Relaxed surfaces of P3N5 (Imm2)

Miller indices refer to the conventional cell with roughly a = 12.9 Å, b = 2.6 Å, c = 4.4 Å. A slab's termination, or an adsorbate's site, needn't be the most stable one. Unless it was free, the lattice is the bulk crystal's, which may come from another functional.

A (101) slab (30 N and 18 P atoms), relaxed in r2SCAN with the first 20 atoms held:
48
Lattice="5.2311 0 0 1.3078 6.8355 0 0 0 26.1988" pbc="T T F"
N 2.616 1.729 10.993
N 5.231 1.729 10.993
N 1.308 4.811 11.013
N 3.923 4.811 11.013
P 2.616 4.615 12.141
P 5.231 4.615 12.141
N 2.616 6.143 12.899
N 5.231 6.143 12.899
N 1.308 3.833 12.988
N 3.923 3.833 12.988
P 2.616 0.154 13.67
P 5.231 0.154 13.67
N 1.308 1.292 13.859
N 3.923 1.292 13.859
P 1.308 2.883 14.359
P 3.923 2.883 14.359
N 2.616 3.166 15.186
N 5.231 3.166 15.186
N 1.308 6.248 15.206
N 3.923 6.248 15.206
N 1.308 3.298 6.8
N 3.923 3.298 6.8
P 2.616 3.219 7.869
P 5.231 3.219 7.869
N 2.616 4.72 8.694
N 5.231 4.72 8.694
N 1.308 2.416 8.81
N 3.923 2.416 8.81
P 1.308 5.548 9.463
P 3.923 5.548 9.463
N 2.616 6.695 9.651
N 5.231 6.696 9.65
P 1.308 1.454 10.152
P 3.923 1.454 10.151
P 2.62 6.101 16.35
P 5.225 6.095 16.347
N 3.898 0.823 17.047
N 1.332 0.824 17.052
N 3.923 5.32 17.205
N 1.304 5.389 17.241
P 2.613 1.901 17.345
P 5.227 1.608 17.987
N 1.331 2.819 17.997
N 3.885 2.8 18.023
P 1.314 4.4 18.606
P 3.91 4.387 18.603
N 5.226 4.594 19.417
N 2.614 4.691 19.421

A (100) slab (20 N and 12 P atoms), relaxed in r2SCAN:
32
Lattice="2.6156 0 0 0 8.8652 0 0 0 25.9236" pbc="T T F"
N 0.548 3.617 6.938
N 2.052 8.049 6.938
P 1.857 4.046 7.687
P 0.743 8.478 7.687
N 0.673 1.024 8.333
N 1.927 5.456 8.333
N 1.773 3.075 9.309
N 0.827 7.507 9.309
P 0.452 2.074 9.402
P 2.148 6.506 9.402
N 0.244 1.456 10.949
N 2.355 5.888 10.949
P 1.455 0.914 11.985
P 1.145 5.346 11.985
N 2.497 4.338 12.531
N 0.102 8.771 12.531
N 1.328 2.114 13.188
N 1.272 6.546 13.188
P 2.525 3.134 13.729
P 0.075 7.566 13.729
N 1.083 3.669 14.77
N 1.517 8.101 14.77
P 0.848 4.292 16.313
P 1.751 8.724 16.313
N 0.457 0.862 16.405
N 2.142 5.294 16.405
N 0.615 3.242 17.379
N 1.984 7.675 17.379
P 0.544 1.831 18.025
P 2.056 6.264 18.025
N 1.851 1.403 18.774
N 0.749 5.836 18.774

A (001) slab (50 N and 30 P atoms), relaxed in r2SCAN with the first 32 atoms held:
80
Lattice="5.2311 0 0 0 12.9323 0 0 0 25.9191" pbc="T T F"
N 0 3.557 11.253
N 2.616 3.557 11.253
N 0 9.375 11.253
N 2.616 9.375 11.253
P 1.308 0 11.577
P 3.923 0 11.577
P 1.308 4.108 12.256
P 3.923 4.108 12.256
P 1.308 8.824 12.256
P 3.923 8.824 12.256
N 0 0 12.45
N 2.616 0 12.45
N 0 5.123 12.804
N 2.616 5.123 12.804
N 0 7.809 12.804
N 2.616 7.809 12.804
N 1.308 2.909 13.469
N 3.923 2.909 13.469
N 1.308 10.024 13.469
N 3.923 10.024 13.469
P 0 6.466 13.793
P 2.616 6.466 13.793
P 0 2.358 14.472
P 2.616 2.358 14.472
P 0 10.574 14.472
P 2.616 10.574 14.472
N 1.308 6.466 14.666
N 3.923 6.466 14.666
N 1.308 1.343 15.02
N 3.923 1.343 15.02
N 1.308 11.589 15.02
N 3.923 11.589 15.02
N 2.616 3.566 6.806
N 0 3.744 6.769
N 2.616 9.189 6.769
N 0 9.367 6.806
P 1.335 4.052 7.769
P 3.896 4.053 7.769
P 1.281 8.88 7.769
P 3.951 8.88 7.769
N 2.616 5.14 8.385
N 0.001 7.792 8.385
N 0.001 5.071 8.464
N 2.616 7.861 8.464
N 1.307 2.887 9.029
N 3.924 2.887 9.029
N 1.308 10.046 9.029
N 3.923 10.046 9.029
P 0.001 6.472 9.363
P 2.617 6.46 9.363
P 0 2.363 10.028
P 2.616 2.357 10.024
P 0 10.575 10.024
P 2.616 10.569 10.028
N 1.309 6.466 10.262
N 3.924 6.466 10.262
N 1.307 1.332 10.579
N 3.924 1.332 10.579
N 1.308 11.601 10.579
N 3.923 11.601 10.579
N 2.635 3.579 15.68
N 5.213 3.575 15.683
N 0.02 9.353 15.68
N 2.598 9.357 15.683
P 3.923 0.005 16.037
P 1.308 12.927 16.037
P 3.927 4.489 16.316
P 1.312 8.444 16.316
P 1.312 4.007 16.825
P 3.928 8.926 16.825
N 0 0 16.893
N 2.616 0 16.893
N 2.655 5.136 17.242
N 5.207 5.142 17.235
N 0.039 7.796 17.242
N 2.592 7.79 17.235
P 0.008 6.467 18.286
P 2.624 6.465 18.286
N 1.316 6.376 19.134
N 3.932 6.557 19.134

A (310) slab (50 N and 30 P atoms), relaxed in r2SCAN with the first 32 atoms held:
80
Lattice="7.8814 0 0 2.493 8.5075 0 0 0 24.8512" pbc="T T F"
P 1.164 3.543 10.49
P 2.41 7.797 10.49
P 3.317 1.31 10.596
P 4.563 5.564 10.596
P 6.335 2.028 10.701
P 7.581 6.282 10.701
N 6.978 0.575 11.323
N 4.697 1.937 11.292
N 8.224 4.829 11.323
N 5.944 6.19 11.292
N 2.42 0.663 11.714
N 3.667 4.916 11.714
N 1.191 2.964 12.135
N 6.418 3.049 12.104
N 2.438 7.218 12.135
N 7.664 7.302 12.104
P 7.743 3.925 12.726
P 8.989 8.178 12.726
P 2.015 1.692 12.832
P 3.261 5.946 12.832
P 5.033 2.409 12.937
P 6.279 6.663 12.937
N 3.395 2.318 13.528
N 4.642 6.572 13.528
N 5.676 0.957 13.559
N 6.922 5.21 13.559
N 1.118 1.044 13.95
N 2.365 5.298 13.95
N 5.116 3.43 14.34
N 6.362 7.684 14.34
N 7.77 3.346 14.371
N 9.017 7.599 14.371
N 5.556 0.717 6.849
N 6.803 4.971 6.849
N 6.738 0.897 6.88
N 7.984 5.151 6.88
N 1.021 2.238 7.588
N 3.675 2.621 7.641
N 2.268 6.492 7.588
N 4.921 6.875 7.641
P 4.563 1.447 8.288
P 2.261 2.93 8.314
P 5.809 5.701 8.288
P 3.507 7.184 8.314
P 7.655 1.663 8.439
P 8.902 5.917 8.439
N 0.363 0.158 9.029
N 1.609 4.411 9.029
N 5.944 1.784 9.09
N 7.19 6.037 9.09
N 3.75 0.48 9.32
N 4.997 4.734 9.32
N 7.759 2.615 9.939
N 9.006 6.868 9.939
N 2.455 2.585 9.981
N 3.701 6.839 9.981
P 5.197 0.052 14.904
P 6.443 4.305 14.904
P 0.722 2.074 15.102
P 3.713 2.798 15.13
P 1.968 6.328 15.102
P 4.96 7.052 15.13
N 4.393 1.335 15.692
N 5.639 5.589 15.692
N 2.127 2.609 15.803
N 3.373 6.863 15.803
N 7.735 1.522 16.322
N 8.982 5.775 16.322
N 3.847 3.761 16.571
N 5.093 8.015 16.571
N 6.441 3.766 16.722
N 7.687 8.02 16.722
P 3.818 0.524 17.009
P 5.064 4.777 17.009
P 6.859 2.291 17.403
P 8.106 6.545 17.403
P 2.576 2.94 17.522
P 3.822 7.194 17.522
N 3.324 1.538 18.104
N 4.571 5.792 18.104
